Relaxed surfaces of Be2SnSiAs4 (I-4)

Miller indices refer to the conventional cell with roughly a = 5.5 Å, c = 11.0 Å. A slab's termination, or an adsorbate's site, needn't be the most stable one. Unless it was free, the lattice is the bulk crystal's, which may come from another functional.

A (110) slab (12 As, 6 Be, 3 Si and 3 Sn atoms), relaxed in r2SCAN with the first 8 atoms held:
24
Lattice="6.7147 0 0 -2.2522 6.3257 0 0 0 24.218" pbc="T T F"
As 2.282 5.751 11.011
Be 0 0 11.064
As -0.19 2.247 11.116
Sn 2.231 3.163 11.064
As -1.097 5.446 12.79
Si 3.357 0 12.999
Be -1.126 3.163 12.999
As 3.447 2.37 13.207
As 1.867 5.489 7.002
As -0.046 2.63 7.095
Sn 6.359 0.106 7.56
Be 1.969 3.412 7.658
As 3.39 2.276 8.9
Si -1.121 3.153 9.117
Be 1.172 6.315 9.068
As -0.974 5.517 9.316
As 0.105 2.588 14.875
Sn -0.001 0.006 14.969
Be 2.296 3.152 15.017
As 2.049 5.397 14.969
Be 3.085 0.216 16.42
Si 5.26 3.351 16.427
As 3.283 2.389 17
As -1.098 5.545 17.183

A (100) slab (16 As, 8 Be, 4 Si and 4 Sn atoms), relaxed in r2SCAN:
32
Lattice="5.474 0 0 0 10.9736 0 0 0 25.5974" pbc="T T F"
As 2.001 1.819 7.234
As 3.848 3.575 7.372
Sn 3.222 10.753 8.596
Si 0.141 2.622 8.745
Be 3.063 5.028 8.872
Be 4.922 8.842 9.158
As 3.878 6.962 9.771
As 1.508 4.067 10.02
As 1.259 9.687 10.091
As 4.301 1.411 10.329
Be 2.81 2.741 11.431
Sn 5.414 5.548 11.41
Si 2.62 8.25 11.4
Be 0.059 0.016 11.488
As 1.33 1.477 12.63
As 4.275 9.512 12.661
As 3.936 4.026 12.936
As 1.407 6.964 12.967
Be 2.678 5.502 14.11
Sn 2.797 0.061 14.187
Si 0.117 2.763 14.198
Be 5.401 8.228 14.167
As 3.91 6.898 15.268
As 1.478 4.2 15.507
As 1.229 9.553 15.577
As 4.333 1.475 15.827
Be 3.289 3.355 16.439
Be 5.148 10.515 16.725
Si 2.596 8.108 16.853
Sn 4.989 5.266 17.001
As 4.363 9.062 18.226
As 0.736 7.306 18.364

A (121) slab (20 As, 10 Be, 5 Si and 5 Sn atoms), relaxed in r2SCAN with the first 15 atoms held:
40
Lattice="6.7147 0 0 -0.0209 10.2477 0 0 0 26.024" pbc="T T F"
As 4.412 4.943 10.95
Be 2.231 4.391 11.119
As 3.308 8.943 11.577
Si 1.105 8.05 11.716
As 2.421 2.29 11.919
Sn 0 1.462 12.313
As 1.016 5.777 12.418
Be 5.589 5.122 12.911
As 6.643 9.334 13.34
Be 4.463 8.781 13.508
As 5.56 3.086 13.966
Si 3.357 2.193 14.105
As 4.652 6.68 14.308
Sn 2.231 5.853 14.703
As 3.247 10.168 14.808
As 4.386 4.355 7.22
As 3.425 6.661 7.494
Sn 2.422 2.81 7.963
As 2.386 0.34 8.319
Be 1.478 6.518 8.56
Be 0.372 0.113 9.094
As 0.938 4.493 9.165
Si 5.456 3.688 9.318
As 0.215 8.15 9.5
Sn 4.433 7.282 9.84
As 5.468 1.369 9.94
Be 3.311 0.73 10.473
Be 1.097 9.503 15.255
As 2.155 3.472 15.707
Be 6.65 3.015 15.977
As 0.933 7.447 16.293
Si 5.46 6.433 16.547
As 0.19 0.876 16.596
Sn 4.567 10.1 17.147
Be 3.689 3.358 17.322
As 5.651 4.324 17.507
Be 2.302 8.163 17.828
Si 1.777 0.131 18.122
As 4.423 7.753 18.222
As 3.422 1.606 18.739

A (101) slab (24 As, 12 Be, 6 Si and 6 Sn atoms), relaxed in r2SCAN with the first 20 atoms held:
48
Lattice="6.7147 0 0 -2.2522 9.9972 0 0 0 28.9751" pbc="T T F"
Be 1.126 2.495 12.038
Be 3.357 7.493 12.038
As 0.19 4.532 12.521
As 2.421 9.53 12.521
Sn 4.483 3.993 13.263
Sn 0 8.992 13.263
As 1.097 1.211 13.939
As 3.329 6.21 13.939
Si 5.61 0.493 14.488
Si 1.126 5.492 14.488
As 4.433 2.397 15.3
As -0.051 7.395 15.3
Be 2.252 1.992 15.712
Be 4.483 6.991 15.712
As 1.036 3.831 16.191
As 3.268 8.83 16.191
Be 5.61 3.491 16.937
Be 1.126 8.489 16.937
As 2.442 0.529 17.419
As 4.673 5.528 17.419
As 2.436 3.807 7.578
As -1.659 7.618 7.883
Sn 2.197 7.636 7.919
Sn -0.16 3.06 7.984
Be 3.011 1.857 8.176
As 5.447 5.414 9.136
As 1.155 9.963 9.073
Si -1.098 9.324 9.593
Si 3.247 4.593 9.666
As -0.014 1.399 10.222
As 2.125 6.529 10.375
Be 4.548 0.981 10.774
Be 0.014 6.044 10.882
As 3.283 2.829 11.286
As -1.237 7.816 11.396
Sn 0.017 0.016 18.147
Sn 2.271 4.945 18.214
As 5.557 2.218 18.834
As 1.075 7.181 18.837
Si 3.339 1.509 19.435
Si -1.111 6.363 19.421
As 4.395 8.304 20.192
Be 0.03 3.429 20.258
As 2.306 3.449 20.341
Be 2.134 8.413 20.318
Be -0.578 9.291 20.934
As 5.444 4.885 21.184
As 3.533 0.151 21.371

A (102) slab (24 As, 12 Be, 6 Si and 6 Sn atoms), relaxed in r2SCAN with the first 16 atoms held:
48
Lattice="5.474 0 0 0 15.5009 0 0 0 24.288" pbc="T T F"
As 4.29 5.853 11.015
Sn 0 0.018 11.149
As 3.995 2.142 11.074
Be 0 3.893 11.149
Be 0 7.769 11.149
Si 0 11.644 11.149
As 3.921 13.448 11.171
As 4.215 9.631 11.335
As 1.258 7.959 13.011
As 1.553 11.67 12.953
Si 2.737 1.96 13.086
As 1.184 3.764 13.109
Sn 2.737 5.835 13.086
Be 2.737 9.711 13.086
Be 2.737 13.586 13.086
As 1.479 15.449 13.273
As 4.253 9.72 6.947
As 3.893 1.704 7.105
As 3.812 6.04 7.097
As 3.982 13.477 7.201
Sn 5.128 3.887 7.655
Be 5.122 7.828 7.681
Be 5.127 11.611 7.686
Si 5.113 15.327 7.779
As 1.583 0.021 9.057
Sn 2.841 9.73 9.083
Be 2.753 1.955 9.167
Si 2.736 5.866 9.206
As 1.225 7.674 9.239
As 1.284 11.837 9.151
Be 2.747 13.564 9.187
As 1.522 3.816 9.405
As 4.285 2.003 14.917
As 4.079 13.774 14.93
Be 5.471 0.069 15.022
As 3.93 9.532 15.023
Be 0.061 3.91 15.104
Si 0.054 7.761 15.098
Sn 0.022 11.584 15.068
As 4.226 5.764 15.242
Be 2.383 5.944 16.506
Si 2.386 13.567 16.485
Sn 2.326 2.084 16.626
Be 2.409 9.651 16.564
As 1.294 7.816 17.038
As 1.063 15.348 17.132
As 1.117 4.203 17.164
As 1.48 11.598 17.278

A (112) slab (16 As, 8 Be, 4 Si and 4 Sn atoms), relaxed in r2SCAN with the first 16 atoms held:
32
Lattice="6.7147 0 0 0 7.7414 0 0 0 24.6842" pbc="T T F"
As 2.421 3.818 10.303
As 5.56 6.014 10.339
As 5.499 1.727 10.425
As 2.181 0.053 10.643
Be 0 0 11.218
Be 3.357 1.935 11.218
Sn 0 3.871 11.218
Si 3.357 5.806 11.218
As 3.329 2.144 13.502
As 0.19 7.689 13.466
As 3.268 5.598 13.588
As 6.664 3.924 13.806
Sn 4.483 0 14.381
Si 1.126 1.935 14.381
Be 4.483 3.871 14.381
Be 1.126 5.806 14.381
As 0.911 2.066 7.006
As 4.6 7.687 6.998
As 4.296 3.873 7.703
As 0.892 5.543 7.683
Be 2.111 3.723 7.899
Sn 2.202 0.02 7.98
Si 5.525 1.862 8.047
Be 5.45 5.804 8.042
As 1.117 1.782 16.745
As 4.547 3.791 16.694
As 1.167 5.791 16.679
Be 5.649 1.881 17.007
Be 2.208 7.651 17.025
As 4.44 7.728 17.056
Si 5.674 5.725 17.41
Sn 2.255 3.805 18.155

A (112) slab (16 As, 8 Be, 4 Si and 4 Sn atoms), relaxed in r2SCAN with the first 16 atoms held:
32
Lattice="6.7147 0 0 0 7.7414 0 0 0 24.6842" pbc="T T F"
As 2.421 3.818 10.303
As 5.56 6.014 10.339
As 5.499 1.727 10.425
As 2.181 0.053 10.643
Be 0 0 11.218
Be 3.357 1.935 11.218
Sn 0 3.871 11.218
Si 3.357 5.806 11.218
As 3.329 2.144 13.502
As 0.19 7.689 13.466
As 3.268 5.598 13.588
As 6.664 3.924 13.806
Sn 4.483 0 14.381
Si 1.126 1.935 14.381
Be 4.483 3.871 14.381
Be 1.126 5.806 14.381
As 0.423 1.987 6.92
As 4.158 7.709 7.054
As 0.401 5.565 7.434
Be 1.551 3.741 7.519
As 3.697 3.9 8.011
Sn 1.74 7.717 7.987
Si 5.094 1.865 8.1
Be 5.026 5.862 8.102
As 1.116 1.785 16.742
As 4.562 3.789 16.678
As 1.168 5.795 16.671
Be 5.647 1.877 17.006
Be 2.214 7.653 17.018
As 4.443 7.727 17.051
Si 5.681 5.723 17.435
Sn 2.271 3.81 18.136

A (123) slab (48 As, 24 Be, 12 Si and 12 Sn atoms), relaxed in r2SCAN with the first 36 atoms held:
96
Lattice="12.2402 0 0 2.448 13.2044 0 0 0 26.4868" pbc="T T F"
Sn 11.016 4.766 11.209
Sn 12.24 11.368 11.209
As 0.793 3.155 11.411
As 2.017 9.757 11.411
Si 8.568 1.805 11.718
Si 9.792 8.407 11.718
As 10.52 0.491 12.078
As 11.744 7.093 12.078
Be 7.344 5.446 12.226
Be 8.568 12.048 12.226
As 8.999 3.965 12.621
As 10.223 10.567 12.621
Be 4.896 2.486 12.735
Be 6.12 9.088 12.735
As 6.616 0.97 12.795
As 7.84 7.572 12.795
Sn 3.672 6.127 13.243
Sn 4.896 12.729 13.243
As 5.689 4.517 13.445
As 6.913 11.119 13.445
Si 1.224 3.166 13.752
Si 2.448 9.769 13.752
As 3.176 1.852 14.113
As 4.4 8.454 14.113
Be 11.016 0.206 14.261
Be 12.24 6.808 14.261
As 1.655 5.327 14.655
As 2.879 11.929 14.655
As 11.512 2.332 14.829
Be 9.792 3.847 14.769
As 12.736 8.934 14.829
Be 11.016 10.449 14.769
Sn 7.344 0.886 15.278
Sn 8.568 7.489 15.278
As 10.585 5.878 15.48
As 11.809 12.48 15.48
Sn 2.481 8.604 6.618
As 3.994 6.458 7.44
As 5.543 12.092 7.538
As 2.209 4.683 7.831
As 3.339 10.944 8.069
Si 12.522 5.834 8.219
Si 13.811 12.496 8.189
As 11.959 1.443 8.329
Sn 5.991 3.411 8.506
As 12.849 8.081 8.53
As 10.362 4.889 8.613
Be 11.147 9.382 8.61
As 11.621 11.558 8.582
Be 10.141 2.602 8.673
Sn 7.072 10.206 9.032
Be 8.683 6.377 9.124
Be 10.065 13.064 9.155
As 9.247 8.522 9.306
As 8.157 1.955 9.388
Si 3.621 0.28 9.63
Si 4.833 6.94 9.658
As 6.781 5.587 9.971
As 8.132 12.33 10.045
Be 2.489 4.029 10.161
As 4.168 2.529 10.341
Be 3.688 10.66 10.296
As 5.28 9.125 10.582
Be 12.265 1.111 10.698
Be 13.514 7.726 10.746
As 2.935 6.154 10.812
As 4.16 12.774 10.824
Si 5.963 4.436 15.816
Si 7.264 11.12 15.811
As 8.023 3.239 16.105
As 9.252 9.834 16.12
Be 3.635 1.695 16.393
Be 4.89 8.259 16.419
As 6.499 6.634 16.642
Be 3.684 11.793 16.649
As 5.285 0.077 16.681
Be 2.5 5.078 16.843
As 5.42 10.343 17.048
As 3.105 7.196 17.063
As 4.272 3.693 17.188
As 1.945 0.628 17.394
Sn 12.203 2.317 17.419
Sn 13.417 8.856 17.433
Si 11.064 5.89 17.832
Si 12.265 12.586 17.845
Be 9.007 3.171 18.09
Be 7.869 5.868 18.104
Be 10.27 9.757 18.089
As 14.247 11.244 18.101
Be 9.157 12.491 18.083
As 13.02 4.627 18.276
As 11.417 8.015 18.847
As 10.202 1.469 18.855
As 9.375 5.031 19.263
As 10.639 11.62 19.259
Sn 4.493 11.872 19.269

A (123) slab (48 As, 24 Be, 12 Si and 12 Sn atoms), relaxed in r2SCAN with the first 36 atoms held:
96
Lattice="12.2402 0 0 2.448 13.2044 0 0 0 26.4868" pbc="T T F"
Sn 11.016 4.766 11.209
Sn 12.24 11.368 11.209
As 0.793 3.155 11.411
As 2.017 9.757 11.411
Si 8.568 1.805 11.718
Si 9.792 8.407 11.718
As 10.52 0.491 12.078
As 11.744 7.093 12.078
Be 7.344 5.446 12.226
Be 8.568 12.048 12.226
As 8.999 3.965 12.621
As 10.223 10.567 12.621
Be 4.896 2.486 12.735
Be 6.12 9.088 12.735
As 6.616 0.97 12.795
As 7.84 7.572 12.795
Sn 3.672 6.127 13.243
Sn 4.896 12.729 13.243
As 5.689 4.517 13.445
As 6.913 11.119 13.445
Si 1.224 3.166 13.752
Si 2.448 9.769 13.752
As 3.176 1.852 14.113
As 4.4 8.454 14.113
Be 11.016 0.206 14.261
Be 12.24 6.808 14.261
As 1.655 5.327 14.655
As 2.879 11.929 14.655
As 11.512 2.332 14.829
Be 9.792 3.847 14.769
As 12.736 8.934 14.829
Be 11.016 10.449 14.769
Sn 7.344 0.886 15.278
Sn 8.568 7.489 15.278
As 10.585 5.878 15.48
As 11.809 12.48 15.48
Sn 2.49 8.609 6.62
As 3.996 6.457 7.446
As 5.522 12.129 7.538
As 2.212 4.681 7.838
As 3.336 10.957 8.071
Si 12.524 5.834 8.218
Si 13.803 12.498 8.198
As 11.955 1.445 8.33
Sn 5.988 3.412 8.522
As 12.854 8.081 8.523
As 10.363 4.888 8.614
Be 11.15 9.378 8.617
As 11.613 11.559 8.586
Be 10.138 2.603 8.673
Sn 7.065 10.199 8.995
Be 8.691 6.38 9.133
Be 10.052 13.061 9.16
As 9.253 8.523 9.319
As 8.154 1.953 9.389
Si 3.615 0.279 9.633
Si 4.835 6.946 9.663
As 6.783 5.59 9.974
As 8.121 12.318 10.042
Be 2.489 4.031 10.164
Be 3.688 10.658 10.296
As 4.166 2.529 10.355
As 5.287 9.13 10.578
Be 12.263 1.113 10.696
Be 13.512 7.726 10.745
As 2.934 6.154 10.813
As 4.154 12.774 10.827
Si 5.982 4.448 15.807
Si 7.263 11.115 15.81
As 8.025 3.237 16.112
As 9.25 9.834 16.123
Be 3.643 1.653 16.398
Be 4.879 8.258 16.417
As 6.498 6.64 16.649
Be 3.681 11.787 16.648
As 5.294 0.066 16.687
Be 2.469 5.111 16.847
As 5.413 10.343 17.046
As 4.228 3.691 17.1
As 3.123 7.202 17.139
As 1.933 0.623 17.38
Sn 12.2 2.326 17.42
Sn 13.417 8.843 17.426
Si 11.066 5.89 17.835
Si 12.264 12.587 17.846
Be 9.008 3.173 18.097
Be 7.876 5.877 18.105
Be 10.27 9.758 18.091
As 14.242 11.235 18.092
Be 9.163 12.481 18.091
As 13.019 4.626 18.292
As 11.416 8.017 18.847
As 10.204 1.467 18.857
As 9.375 5.032 19.267
As 10.645 11.616 19.268
Sn 4.48 11.867 19.26

A (114) slab (20 As, 10 Be, 5 Si and 5 Sn atoms), relaxed in r2SCAN with the first 16 atoms held:
40
Lattice="7.7414 0 0 3.8707 9.4886 0 0 0 24.4082" pbc="T T F"
As 6.014 5.449 10.52
As 9.468 5.535 10.459
Si 1.935 3.165 10.554
Be 5.806 3.165 10.554
As 3.924 8.918 11.616
Sn 3.871 6.331 11.673
Be 7.741 6.331 11.673
As 7.689 8.578 11.857
As 5.598 2.377 12.697
Be 1.935 0.007 12.792
Si 5.806 0.007 12.792
As 2.144 2.291 12.758
Be 3.871 3.173 13.911
Sn 7.741 3.173 13.911
As 7.794 5.76 13.855
As 3.818 5.42 14.096
As 3.884 5.791 6.991
As 7.694 6.061 6.98
Sn 8.628 3.746 7.427
Be 3.359 3.856 7.691
As 5.596 8.716 8.062
Be 9.738 6.257 8.275
Si 5.747 6.363 8.309
As 9.952 8.407 8.787
Sn 7.668 9.475 9.334
Be 0.116 0.091 9.351
As 3.95 2.61 9.404
As 7.682 2.351 9.508
As 5.797 8.705 14.945
Si 5.847 6.333 15.049
Be 9.643 6.368 15.004
As 9.764 8.657 15.022
Be 0.05 0.045 15.617
As 3.881 2.576 16.166
As 7.652 2.128 16.4
Si 1.8 3.495 16.715
Be 5.879 3.489 16.729
Sn 7.74 9.353 16.706
As 6.426 5.556 17.244
As 8.94 5.638 17.176

A (211) slab (20 As, 10 Be, 5 Si and 5 Sn atoms), relaxed in r2SCAN with the first 15 atoms held:
40
Lattice="6.7147 0 0 0.0209 10.2477 0 0 0 25.8953" pbc="T T F"
Be 5.61 5.126 10.724
As 3.468 5.939 10.831
Be 4.483 1.467 11.321
As 2.303 1.979 11.587
Si 3.378 8.055 11.919
As 1.176 8.79 12.444
Sn 2.252 4.395 12.516
As 6.546 5.263 12.813
Be 1.126 0.736 13.113
As 5.699 1.549 13.22
Be 0.021 7.324 13.711
As 4.555 7.836 13.977
Si 5.61 3.664 14.308
As 3.407 4.4 14.833
Sn 4.483 0.005 14.905
As 3.196 7.477 7.326
Sn 4.446 3.619 7.845
As 1.877 3.774 7.895
Si 4.923 6.201 7.938
As 1.161 0.151 8.264
Be 3.084 9.272 8.649
Be 2.348 5.861 8.805
As 0.125 6.386 9.237
Si 1.192 2.175 9.501
As 5.673 2.909 10.045
Sn 0.082 8.861 10.059
As 4.337 9.652 10.441
As 2.069 0.936 15.056
Be 3.447 6.568 15.552
As 1.323 7.449 15.687
Be 2.282 2.873 16.149
As 0.047 3.528 16.399
Si 1.336 9.659 16.662
Sn 6.314 6.055 17.028
As 5.815 0 17.195
Be 5.32 2.13 17.411
As 4.033 6.704 17.817
Be 4.284 8.883 17.912
As 3.26 2.261 18.062
As 2.615 10.183 18.573

A (116) slab (28 As, 14 Be, 7 Si and 7 Sn atoms), relaxed in r2SCAN with the first 24 atoms held:
56
Lattice="7.7414 0 0 0 12.8431 0 0 0 24.7755" pbc="T T F"
Be 0 5.844 10.447
Sn 3.871 5.844 10.447
Be 1.935 12.265 10.447
Si 5.806 12.265 10.447
As 2.144 1.677 10.812
As 5.598 1.772 10.767
As 3.924 8.402 10.843
As 7.689 8.025 11.021
Sn 0 2.344 12.101
Be 3.871 2.344 12.101
Si 1.935 8.766 12.101
Be 5.806 8.766 12.101
As 1.727 11.116 12.42
As 0.053 4.902 12.497
As 6.014 11.02 12.466
As 3.818 4.525 12.675
Be 1.935 5.266 13.754
Si 5.806 5.266 13.754
Be 0 11.687 13.754
Sn 3.871 11.687 13.754
As 2.144 7.52 14.119
As 5.598 7.616 14.074
As 3.924 1.402 14.15
As 7.689 1.025 14.328
As 2.196 8.786 7.256
Sn 4.768 0.412 7.429
As 7.722 2.512 7.404
As 3.824 2.768 7.373
As 5.645 8.819 7.38
Be 7.274 0.47 7.732
Be 2.642 6.728 7.747
Si 4.913 6.712 7.741
Si 1.883 2.865 8.721
Be 5.821 2.89 8.687
Sn 0.122 9.198 8.653
Be 3.818 9.347 8.698
As 1.719 5.232 9.137
As 6.031 5.157 9.136
As 0.068 11.811 9.236
As 3.818 11.594 9.296
Be 5.748 1.67 15.392
Si 1.983 1.722 15.468
Be 3.954 8.019 15.453
Sn 7.702 8.092 15.506
As 5.947 3.899 15.743
As 1.676 4.152 15.795
As 0.008 10.745 15.902
As 3.761 10.21 16.018
Be 2.033 11.486 16.635
Si 5.619 11.468 16.632
Be 7.558 5.001 16.674
Sn 3.889 5.067 16.763
As 5.078 0.681 17.433
As 2.558 0.602 17.499
As 4.665 7.261 17.713
As 7.125 6.873 17.768

A (213) slab (24 As, 12 Be, 6 Si and 6 Sn atoms), relaxed in r2SCAN with the first 19 atoms held:
48
Lattice="6.7147 0 0 2.2313 12.0351 0 0 0 26.798" pbc="T T F"
As 1.036 0.212 11.209
Be 4.483 10.373 11.52
As 4.673 2.262 11.64
Be 5.61 0.205 12.029
As 1.097 4.372 12.252
Sn 2.252 2.072 12.537
Si 5.61 3.94 13.046
As 4.433 6.009 13.014
As 7.751 7.681 13.243
Be 2.252 5.807 13.555
As 4.673 9.731 13.675
Be 5.61 7.674 14.063
As 7.812 11.841 14.287
Sn 2.252 9.541 14.572
As 2.202 1.443 15.048
Si 5.61 11.409 15.08
As 5.52 3.116 15.278
Be 6.736 1.241 15.589
As 2.442 5.165 15.709
As 2.505 11.248 7.446
As 5.643 8.809 7.649
As 3.279 1.284 7.957
Be 3.678 9.592 8.405
Sn 6.77 11.055 8.42
Si 1.166 0.828 8.879
As 3.172 4.665 9.018
Be 4.329 2.764 9.249
As 6.573 2.8 9.194
As 6.66 7.219 9.318
Be 1.296 4.237 10.046
Sn 4.356 6.487 10.421
As 3.221 8.836 10.393
Si 7.686 8.595 11.025
As 6.64 10.678 11.022
Be 3.354 3.108 16.044
As 5.529 7.286 16.287
Sn 6.748 5.028 16.563
Be 6.725 8.836 17.237
Si 3.485 6.602 17.316
As 2.229 8.776 17.25
As 5.566 10.728 17.368
Be 3.378 10.647 17.652
As 6.661 0.548 17.843
As 3.123 2.797 18.365
Si 0.837 2.554 18.549
Be 4.167 4.722 18.608
As 6.397 4.489 19.12
Sn 4.297 0.438 19.219
